Relaxed surfaces of Ni26In8N8MgGa3Pd2 (Pm)

Miller indices refer to the conventional cell with roughly a = 7.7 Å, b = 7.5 Å, c = 10.0 Å, beta = 100.9°. A slab's termination, or an adsorbate's site, needn't be the most stable one. Unless it was free, the lattice is the bulk crystal's, which may come from another functional.

A (001) slab (6 Ga, 16 In, 2 Mg, 16 N, 52 Ni and 4 Pd atoms), relaxed in r2SCAN with the first 36 atoms held:
96
Lattice="7.5295 0 0 0 7.6587 0 0 0 32.1561" pbc="T T F"
Ni 1.887 3.809 13.125
Ni 5.643 3.809 13.125
In 0 5.732 13.136
Ni 1.883 0.002 13.166
Ni 5.647 0.002 13.166
In 0 1.908 13.182
In 3.765 1.906 13.173
In 3.765 5.735 13.168
N 1.883 3.823 15.019
N 5.646 3.823 15.019
Ni 1.878 1.932 15.134
Ni 5.651 1.932 15.134
Ni 0 3.828 15.145
Ni 3.765 3.827 15.109
Ni 1.874 5.715 15.117
Ni 5.656 5.715 15.117
Ni 0 7.643 15.105
Ni 3.765 7.647 15.092
N 1.879 7.651 15.103
N 5.651 7.651 15.103
Ni 1.862 7.647 17.011
Ni 5.667 7.647 17.011
In 3.765 1.804 17.12
In 0 1.874 17.118
In 0 5.766 17.118
In 3.765 5.839 17.112
Pd 1.982 3.823 17.445
Pd 5.548 3.823 17.445
Ni 1.866 1.591 19.152
Ni 5.664 1.591 19.152
Ni 1.874 6.035 19.175
Ni 5.655 6.035 19.175
Mg 0 3.826 19.261
Ga 3.765 3.846 19.287
Ga 0 7.643 19.273
Ga 3.765 7.647 19.304
In 3.765 0.15 7.032
In 3.765 3.658 7.047
In 0 0.052 7.108
In 0 3.75 7.126
Pd 1.999 5.739 7.489
Pd 5.53 5.739 7.489
Ni 1.846 1.893 7.669
Ni 5.683 1.893 7.669
Mg 0 5.742 9.315
Ni 1.937 0.073 9.392
Ni 5.592 0.073 9.392
Ga 0 1.89 9.392
Ga 3.765 1.896 9.379
Ni 1.93 3.727 9.362
Ni 5.6 3.727 9.362
Ga 3.765 5.746 9.363
Ni 0 0.011 11.22
Ni 1.883 1.905 11.167
Ni 5.646 1.905 11.167
Ni 0 3.799 11.196
N 1.877 3.832 11.202
Ni 3.765 3.825 11.189
N 5.652 3.832 11.202
Ni 1.932 5.736 11.151
Ni 5.598 5.736 11.151
N 1.877 7.64 11.24
Ni 3.765 7.649 11.227
N 5.652 7.64 11.24
Ni 3.765 1.951 20.945
Ni 0 1.9 21.024
N 1.877 1.918 21.038
N 5.652 1.918 21.038
Ni 1.957 3.826 21.026
Ni 5.573 3.826 21.026
Ni 0 5.749 21.036
Ni 3.765 5.706 20.973
N 1.876 5.734 21.056
N 5.653 5.734 21.056
Ni 1.887 7.656 21.119
Ni 5.642 7.656 21.119
In 0 3.824 22.945
In 3.765 0 22.996
Ni 1.884 1.91 22.975
Ni 5.646 1.91 22.975
Ni 1.885 5.744 22.985
Ni 5.644 5.744 22.985
In 3.765 3.824 23.056
In 0 7.656 23.077
Ni 1.818 3.826 24.84
Ni 5.711 3.826 24.84
N 1.881 1.914 24.931
Ni 3.765 1.859 24.854
N 5.648 1.914 24.931
Ni 0 1.979 24.851
Ni 0 5.672 24.854
N 1.882 5.739 24.938
N 5.648 5.739 24.938
Ni 3.765 5.794 24.858
Ni 1.939 7.656 24.873
Ni 5.591 7.656 24.873

A (001) slab (3 Ga, 8 In, 1 Mg, 8 N, 26 Ni and 2 Pd atoms), relaxed in RPBE with the first 12 atoms held:
48
Lattice="7.669 0 0 0 7.8042 0 0 0 22.5134" pbc="T T F"
Ni 3.835 3.939 11.213
Ni 0 3.899 11.309
N 1.911 3.901 11.3
N 5.758 3.901 11.3
Ni 1.98 5.848 11.305
Ni 5.689 5.848 11.305
Ni 0 7.782 11.333
N 1.911 7.787 11.349
Ni 3.835 7.756 11.259
N 5.758 7.787 11.349
Ni 1.937 1.936 11.408
Ni 5.732 1.936 11.408
In 3.835 0.129 6.965
In 3.835 3.732 7
In 0 0.04 7.061
In 0 3.812 7.081
Ni 1.899 1.914 7.625
Ni 5.77 1.914 7.625
Pd 2.038 5.839 7.552
Pd 5.631 5.839 7.552
Ga 0 1.917 9.424
Ga 3.835 1.921 9.41
Ni 1.912 3.695 9.441
Ni 5.757 3.695 9.441
Mg 0 5.844 9.385
Ga 3.835 5.867 9.423
Ni 1.922 0.149 9.476
Ni 5.748 0.149 9.476
In 3.835 1.947 13.306
Ni 1.914 3.898 13.282
Ni 5.755 3.898 13.282
In 0 5.841 13.27
Ni 1.916 7.793 13.311
Ni 5.753 7.793 13.311
In 0 1.945 13.377
In 3.835 5.842 13.363
Ni 3.835 0.048 15.214
Ni 1.974 1.944 15.214
Ni 5.695 1.944 15.214
Ni 3.835 3.84 15.203
Ni 0 3.955 15.2
Ni 1.857 5.843 15.191
Ni 5.812 5.843 15.191
Ni 0 7.732 15.21
N 1.917 3.896 15.291
N 5.752 3.896 15.291
N 1.917 7.793 15.308
N 5.752 7.793 15.308

A (001) slab with O added as an adsorbate (3 Ga, 8 In, 1 Mg, 8 N, 26 Ni, 1 O and 2 Pd atoms), relaxed in RPBE with the first 32 atoms held:
49
Lattice="7.669 0 0 0 7.8042 0 0 0 22.5134" pbc="T T F"
Ni 3.835 0.048 6.049
Ni 1.974 1.944 6.05
Ni 5.695 1.944 6.05
N 1.917 3.896 5.972
N 5.752 3.896 5.972
N 1.917 7.793 5.955
N 5.752 7.793 5.955
Ni 3.835 3.84 6.061
Ni 0 3.955 6.064
Ni 1.857 5.843 6.072
Ni 5.812 5.843 6.072
Ni 0 7.732 6.054
In 0 1.945 7.886
In 3.835 5.842 7.9
In 3.835 1.947 7.957
Ni 1.914 3.898 7.982
Ni 5.755 3.898 7.982
In 0 5.841 7.993
Ni 1.916 7.793 7.952
Ni 5.753 7.793 7.952
Ni 1.937 1.936 9.855
Ni 5.732 1.936 9.855
Ni 0 7.782 9.93
N 1.911 7.787 9.915
N 5.758 7.787 9.915
Ni 0 3.899 9.954
N 1.911 3.901 9.963
Ni 3.835 3.939 10.05
N 5.758 3.901 9.963
Ni 1.98 5.848 9.958
Ni 5.689 5.848 9.958
Ni 3.835 7.756 10.004
Ni 1.9 0.106 11.798
Ni 5.77 0.084 11.793
Ga 3.811 1.921 11.795
Ga 7.66 1.921 11.81
Ni 1.884 3.754 11.836
Ni 5.786 3.775 11.832
Mg 0.022 5.851 11.87
Ga 3.847 5.869 11.872
Ni 5.593 1.918 13.501
Ni 2.143 1.918 13.61
Pd 1.977 5.852 13.75
Pd 5.739 5.849 13.766
In 0 0.061 14.216
In 0.002 3.821 14.196
In 3.863 0.04 14.317
In 3.86 3.831 14.26
O 0.727 1.947 15.013

A (001) slab with O added as an adsorbate (3 Ga, 8 In, 1 Mg, 8 N, 26 Ni, 1 O and 2 Pd atoms), relaxed in RPBE with the first 32 atoms held:
49
Lattice="7.669 0 0 0 7.8042 0 0 0 22.5134" pbc="T T F"
Ni 3.835 0.048 6.049
Ni 1.974 1.944 6.05
Ni 5.695 1.944 6.05
N 1.917 3.896 5.972
N 5.752 3.896 5.972
N 1.917 7.793 5.955
N 5.752 7.793 5.955
Ni 3.835 3.84 6.061
Ni 0 3.955 6.064
Ni 1.857 5.843 6.072
Ni 5.812 5.843 6.072
Ni 0 7.732 6.054
In 0 1.945 7.886
In 3.835 5.842 7.9
In 3.835 1.947 7.957
Ni 1.914 3.898 7.982
Ni 5.755 3.898 7.982
In 0 5.841 7.993
Ni 1.916 7.793 7.952
Ni 5.753 7.793 7.952
Ni 1.937 1.936 9.855
Ni 5.732 1.936 9.855
Ni 0 7.782 9.93
N 1.911 7.787 9.915
N 5.758 7.787 9.915
Ni 0 3.899 9.954
N 1.911 3.901 9.963
Ni 3.835 3.939 10.05
N 5.758 3.901 9.963
Ni 1.98 5.848 9.958
Ni 5.689 5.848 9.958
Ni 3.835 7.756 10.004
Ga 3.835 5.875 11.691
Ni 1.914 0.204 11.787
Ni 5.755 0.204 11.787
Ga 0 1.902 11.803
Ga 3.835 1.92 11.842
Ni 1.894 3.63 11.822
Ni 5.775 3.63 11.822
Mg 0 5.851 12.033
Ni 1.917 1.907 13.658
Ni 5.752 1.907 13.658
Pd 2.357 5.832 13.652
Pd 5.312 5.832 13.652
O 0 5.829 14.118
In 0 3.631 14.3
In 3.835 3.633 14.344
In 0 0.218 14.368
In 3.835 0.213 14.38

A (001) slab with CO added as an adsorbate (1 C, 3 Ga, 8 In, 1 Mg, 8 N, 26 Ni, 1 O and 2 Pd atoms), relaxed in RPBE with the first 32 atoms held:
50
Lattice="7.669 0 0 0 7.8042 0 0 0 22.5134" pbc="T T F"
Ni 3.835 0.048 6.049
Ni 1.974 1.944 6.05
Ni 5.695 1.944 6.05
N 1.917 3.896 5.972
N 5.752 3.896 5.972
N 1.917 7.793 5.955
N 5.752 7.793 5.955
Ni 3.835 3.84 6.061
Ni 0 3.955 6.064
Ni 1.857 5.843 6.072
Ni 5.812 5.843 6.072
Ni 0 7.732 6.054
In 0 1.945 7.886
In 3.835 5.842 7.9
In 3.835 1.947 7.957
Ni 1.914 3.898 7.982
Ni 5.755 3.898 7.982
In 0 5.841 7.993
Ni 1.916 7.793 7.952
Ni 5.753 7.793 7.952
Ni 1.937 1.936 9.855
Ni 5.732 1.936 9.855
Ni 0 7.782 9.93
N 1.911 7.787 9.915
N 5.758 7.787 9.915
Ni 0 3.899 9.954
N 1.911 3.901 9.963
Ni 3.835 3.939 10.05
N 5.758 3.901 9.963
Ni 1.98 5.848 9.958
Ni 5.689 5.848 9.958
Ni 3.835 7.756 10.004
Ni 1.923 0.112 11.787
Ni 5.764 0.28 11.831
Ga 0.032 1.918 11.823
Ga 3.811 1.923 11.817
Ni 1.913 3.74 11.822
Mg 7.666 5.844 11.814
Ga 3.8 5.867 11.796
Ni 5.774 3.56 11.859
Ni 1.922 1.918 13.567
Pd 5.635 5.837 13.607
Pd 2.024 5.839 13.726
Ni 5.833 1.926 14.022
In 0.037 3.881 14.085
In 0.036 7.782 14.099
In 3.827 0.087 14.19
In 3.827 3.777 14.158
C 5.874 1.932 15.793
O 5.899 1.939 16.958

A (001) slab with CO added as an adsorbate (1 C, 3 Ga, 8 In, 1 Mg, 8 N, 26 Ni, 1 O and 2 Pd atoms), relaxed in RPBE with the first 28 atoms held:
50
Lattice="7.669 0 0 0 7.8042 0 0 0 22.5134" pbc="T T F"
In 3.835 0.129 5.715
In 0 0.04 5.811
In 3.835 3.732 5.75
In 0 3.812 5.831
Pd 2.038 5.839 6.302
Pd 5.631 5.839 6.302
Ni 1.899 1.914 6.375
Ni 5.77 1.914 6.375
Mg 0 5.844 8.135
Ni 1.922 0.149 8.226
Ni 5.748 0.149 8.226
Ga 0 1.917 8.174
Ga 3.835 1.921 8.16
Ni 1.912 3.695 8.191
Ni 5.757 3.695 8.191
Ga 3.835 5.867 8.173
Ni 3.835 3.939 9.963
Ni 3.835 7.756 10.009
Ni 0 3.899 10.059
N 1.911 3.901 10.05
N 5.758 3.901 10.05
Ni 1.98 5.848 10.055
Ni 5.689 5.848 10.055
Ni 0 7.782 10.083
N 1.911 7.787 10.099
N 5.758 7.787 10.099
Ni 1.937 1.936 10.158
Ni 5.732 1.936 10.158
Ni 1.918 3.881 12.02
Ni 5.754 3.862 12.046
In 0.001 5.842 12.013
Ni 1.922 0.005 12.051
Ni 5.749 0.036 12.08
In 3.859 1.947 12.093
In 7.651 1.943 12.132
In 3.836 5.841 12.088
Ni 1.948 1.943 13.932
Ni 3.835 3.887 13.923
Ni 7.667 3.953 13.921
Ni 1.865 5.841 13.934
Ni 7.668 7.729 13.934
Ni 3.833 7.8 13.934
N 1.915 3.893 14.036
N 5.747 3.932 14.005
Ni 5.811 5.84 13.957
N 5.746 7.749 14.029
N 1.915 7.794 14.053
Ni 5.742 1.935 14.38
C 5.79 1.95 16.184
O 5.814 1.957 17.337
